Relaxed crystal structures

KMg2(BF4)F4 (P21/m), relaxed in r2SCAN:
{"group": "P2_1/m", "cell": {"a": 6.625, "b": 5.936, "c": 8.29, "beta": 97.05}, "sites": [["Mg", "2a", 0, 0, 0], ["Mg", "2e", 0.495, 0.25, 1.0048], ["K", "2e", 0.3718, 0.75, 0.3725], ["B", "2e", 0.0754, 0.25, 0.3486], ["F", "2e", 0.1862, 0.25, 0.9773], ["F", "2e", 0.8054, 0.25, 0.9878], ["F", "4f", 0.5123, -0.0023, 0.1563], ["F", "4f", 0.0571, 0.055, 0.2463], ["F", "2e", 0.2684, 0.25, 0.4358], ["F", "2e", 0.9244, 0.25, 0.4469]]}

K2Mg4TiF14 (C2/m), relaxed in r2SCAN:
{"group": "C2/m", "cell": {"a": 13.226, "b": 5.976, "c": 13.318, "beta": 88.82}, "sites": [["Mg", "8j", 0.1235, 0.2492, 0.1225], ["Mg", "4i", 0.3711, 0, 0.1253], ["Mg", "4i", 0.8752, 0, 0.1249], ["Ti", "4i", 0.1185, 0, 0.3778], ["K", "4i", 0.459, 0, 0.3628], ["K", "4i", 0.7768, 0, 0.3677], ["F", "4i", 0.2214, 0, 0.1184], ["F", "4i", 0.0253, 0, 0.1245], ["F", "4i", 0.7216, 0, 0.1263], ["F", "4i", 0.5251, 0, 0.1335], ["F", "8j", 0.3777, 0.2476, 0.0253], ["F", "8j", 0.3689, 0.2498, 0.22], ["F", "8j", 0.1259, 0.2277, 0.2747], ["F", "4i", 0.2584, 0, 0.3856], ["F", "4i", 0.9806, 0, 0.3693], ["F", "8j", 0.1149, 0.2332, 0.4694]]}

Na2Mg4TiF14 (C2/m), relaxed in r2SCAN:
{"group": "C2/m", "cell": {"a": 13.206, "b": 5.94, "c": 12.778, "beta": 89.87}, "sites": [["Mg", "8j", 0.1259, 0.2502, 0.1279], ["Mg", "4i", 0.3733, 0, 0.13], ["Mg", "4i", 0.8781, 0, 0.1295], ["Ti", "4i", 0.1217, 0, 0.388], ["Na", "4i", 0.4274, 0, 0.3724], ["Na", "4i", 0.8038, 0, 0.3596], ["F", "4i", 0.2239, 0, 0.1214], ["F", "4i", 0.0275, 0, 0.1305], ["F", "4i", 0.7252, 0, 0.1289], ["F", "4i", 0.5266, 0, 0.1374], ["F", "8j", 0.3792, 0.2481, 0.0268], ["F", "8j", 0.3708, 0.2487, 0.2318], ["F", "8j", 0.1344, 0.2348, 0.2842], ["F", "4i", 0.2616, 0, 0.3954], ["F", "4i", 0.9857, 0, 0.3649], ["F", "8j", 0.1158, 0.2247, 0.4887]]}

KMg2(BF4)F4 (C2/m), relaxed in r2SCAN:
{"group": "C2/m", "cell": {"a": 13.143, "b": 5.911, "c": 9.581, "beta": 78.76}, "sites": [["Mg", "4e", 0.25, 0.25, 0], ["Mg", "2a", 0, 0, 0], ["Mg", "2b", 0, 0.5, 0], ["K", "4i", 0.8853, 0, 0.3426], ["B", "4i", 0.204, 0, 0.3057], ["F", "4i", 0.1006, 0, 0.3726], ["F", "4i", 0.2675, 0, 0.4058], ["F", "8j", 0.2259, 0.1957, 0.2185], ["F", "4i", 0.3483, 0, 0.982], ["F", "4i", 0.1556, 0, 0.9897], ["F", "8j", 0.9757, 0.2474, 0.137]]}

CsMg6(BF4)F12 (C2/m), relaxed in r2SCAN:
{"group": "C2/m", "cell": {"a": 13.141, "b": 6.031, "c": 16.872, "beta": 83.68}, "sites": [["Mg", "4g", 0, 0.2508, 0], ["Mg", "4i", 0.2498, 0, 0.0013], ["Mg", "8j", 0.2213, 0.2483, 0.1941], ["Mg", "4i", 0.9719, 0, 0.1958], ["Mg", "4i", 0.4712, 0, 0.2003], ["Cs", "4i", 0.8645, 0, 0.4052], ["B", "4i", 0.1922, 0, 0.3674], ["F", "4i", 0.099, 0, 0.0009], ["F", "4i", 0.5994, 0, 0.0004], ["F", "8j", 0.2398, 0.2536, 0.0772], ["F", "8j", 0.982, 0.2515, 0.118], ["F", "8j", 0.9602, 0.2456, 0.2713], ["F", "4i", 0.3194, 0, 0.1944], ["F", "4i", 0.1242, 0, 0.1926], ["F", "4i", 0.816, 0, 0.2039], ["F", "4i", 0.6246, 0, 0.2008], ["F", "8j", 0.2037, 0.1927, 0.3189], ["F", "4i", 0.0967, 0, 0.4111], ["F", "4i", 0.2684, 0, 0.4189]]}

RbMg6(BF4)F12 (C2/m), relaxed in r2SCAN:
{"group": "C2/m", "cell": {"a": 13.114, "b": 6.023, "c": 16.371, "beta": 83.91}, "sites": [["Mg", "4g", 0, 0.2509, 0], ["Mg", "4i", 0.2498, 0, 0.0014], ["Mg", "8j", 0.2226, 0.2484, 0.2001], ["Mg", "4i", 0.9733, 0, 0.2014], ["Mg", "4i", 0.4724, 0, 0.2068], ["Rb", "4i", 0.8688, 0, 0.4057], ["B", "4i", 0.1934, 0, 0.3783], ["F", "4i", 0.0991, 0, 0.0006], ["F", "4i", 0.5995, 0, -0.0001], ["F", "8j", 0.2397, 0.2537, 0.0796], ["F", "8j", 0.9834, 0.2517, 0.1216], ["F", "8j", 0.9608, 0.2449, 0.2797], ["F", "4i", 0.3209, 0, 0.1994], ["F", "4i", 0.1253, 0, 0.1992], ["F", "4i", 0.8175, 0, 0.2098], ["F", "4i", 0.6257, 0, 0.2075], ["F", "8j", 0.2079, 0.1932, 0.3284], ["F", "4i", 0.0956, 0, 0.4195], ["F", "4i", 0.2664, 0, 0.4344]]}

Cs2Mg4SiF14 (C2/m), relaxed in r2SCAN:
{"group": "C2/m", "cell": {"a": 13.481, "b": 6.075, "c": 13.796, "beta": 88.85}, "sites": [["Mg", "8j", 0.1232, 0.2472, 0.1211], ["Mg", "4i", 0.3707, 0, 0.1176], ["Mg", "4i", 0.875, 0, 0.117], ["Si", "4i", 0.1184, 0, 0.3595], ["Cs", "4i", 0.4583, 0, 0.3649], ["Cs", "4i", 0.7797, 0, 0.3726], ["F", "4i", 0.2206, 0, 0.1145], ["F", "4i", 0.0255, 0, 0.1184], ["F", "4i", 0.7192, 0, 0.1266], ["F", "4i", 0.5269, 0, 0.1313], ["F", "8j", 0.3767, 0.2466, 0.0215], ["F", "8j", 0.3696, 0.2503, 0.2062], ["F", "8j", 0.1243, 0.2016, 0.2698], ["F", "4i", 0.2424, 0, 0.3633], ["F", "4i", 0.9958, 0, 0.3527], ["F", "8j", 0.1143, 0.1999, 0.4448]]}

RbMg6(BF4)F12 (C2/m), relaxed in PBEsol:
{"group": "C2/m", "cell": {"a": 13.178, "b": 6.052, "c": 16.451, "beta": 83.35}, "sites": [["Mg", "4g", 0, 0.251, 0], ["Mg", "4i", 0.2498, 0, 0.0014], ["Mg", "8j", 0.2205, 0.2483, 0.2003], ["Mg", "4i", 0.9712, 0, 0.201], ["Mg", "4i", 0.47, 0, 0.2068], ["Rb", "4i", 0.8703, 0, 0.4054], ["B", "4i", 0.1915, 0, 0.3793], ["F", "4i", 0.0989, 0, 0.0001], ["F", "4i", 0.5994, 0, -0.0004], ["F", "8j", 0.2384, 0.2536, 0.0795], ["F", "8j", 0.9826, 0.2521, 0.1217], ["F", "8j", 0.9572, 0.2443, 0.2793], ["F", "4i", 0.3185, 0, 0.1992], ["F", "4i", 0.1234, 0, 0.1997], ["F", "4i", 0.8149, 0, 0.2093], ["F", "4i", 0.6236, 0, 0.2085], ["F", "8j", 0.2053, 0.1929, 0.3294], ["F", "4i", 0.0939, 0, 0.4218], ["F", "4i", 0.2647, 0, 0.4344]]}

RbMg6(BF4)F12 (P21/m), relaxed in r2SCAN:
{"group": "P2_1/m", "cell": {"a": 6.567, "b": 6.033, "c": 15.323, "beta": 94.15}, "sites": [["Mg", "2b", 0.5, 0, 0], ["Mg", "2e", 0.0005, 0.25, 0.0016], ["Mg", "4f", 0.0342, 0.0021, 0.2128], ["Mg", "2e", 0.5351, 0.25, 0.219], ["Mg", "2e", 0.5392, 0.75, 0.216], ["Rb", "2e", 0.3831, 0.75, 0.4259], ["B", "2e", 0.0759, 0.25, 0.4026], ["F", "2e", 0.3017, 0.25, 0.0004], ["F", "2e", 0.6987, 0.25, 0.0007], ["F", "4f", 0.0145, -0.004, 0.0846], ["F", "4f", 0.5213, -0.0018, 0.1297], ["F", "4f", 0.5453, -0.0027, 0.2982], ["F", "2e", 0.23, 0.25, 0.2109], ["F", "2e", 0.8381, 0.25, 0.2125], ["F", "2e", 0.2288, 0.75, 0.2242], ["F", "2e", 0.8449, 0.75, 0.2201], ["F", "4f", 0.0643, 0.0571, 0.3484], ["F", "2e", 0.2656, 0.25, 0.45], ["F", "2e", 0.9186, 0.25, 0.4565]]}

RbMg6(BF4)F12 (P-1), relaxed in r2SCAN:
{"group": "P-1", "cell": {"a": 5.466, "b": 4.716, "c": 22.272, "alpha": 83.37, "beta": 80.79, "gamma": 89.7}, "sites": [["Mg", "2i", 0.8087, 0.9689, 0.0579], ["Mg", "2i", 0.3079, 0.4672, 0.0579], ["Mg", "2i", 0.4263, 0.9021, 0.1735], ["Mg", "2i", 0.925, 0.407, 0.1743], ["Mg", "2i", 0.0388, 0.8547, 0.2875], ["Mg", "2i", 0.5303, 0.3242, 0.289], ["Rb", "2i", 0.8115, 0.0954, 0.4328], ["B", "2i", 0.2854, 0.5804, 0.4152], ["F", "2i", -0.0105, 0.2612, 0.0921], ["F", "2i", 0.6259, 0.6767, 0.0239], ["F", "2i", 0.4899, 0.1378, 0.092], ["F", "2i", 0.1264, 0.7971, 0.0237], ["F", "2i", 0.6081, 0.1962, 0.2066], ["F", "2i", 0.2431, 0.6124, 0.1397], ["F", "2i", 0.1086, 0.076, 0.2059], ["F", "2i", 0.7444, 0.7339, 0.1397], ["F", "2i", 0.2252, 0.1245, 0.3221], ["F", "2i", 0.855, 0.5485, 0.2581], ["F", "2i", 0.7347, 0.0228, 0.3217], ["F", "2i", 0.3561, 0.6662, 0.256], ["F", "2i", 0.0779, 0.6133, 0.3844], ["F", "2i", 0.4923, 0.4971, 0.3753], ["F", "2i", 0.3354, -0.1668, 0.4374], ["F", "2i", 0.2308, 0.3692, 0.4654]]}
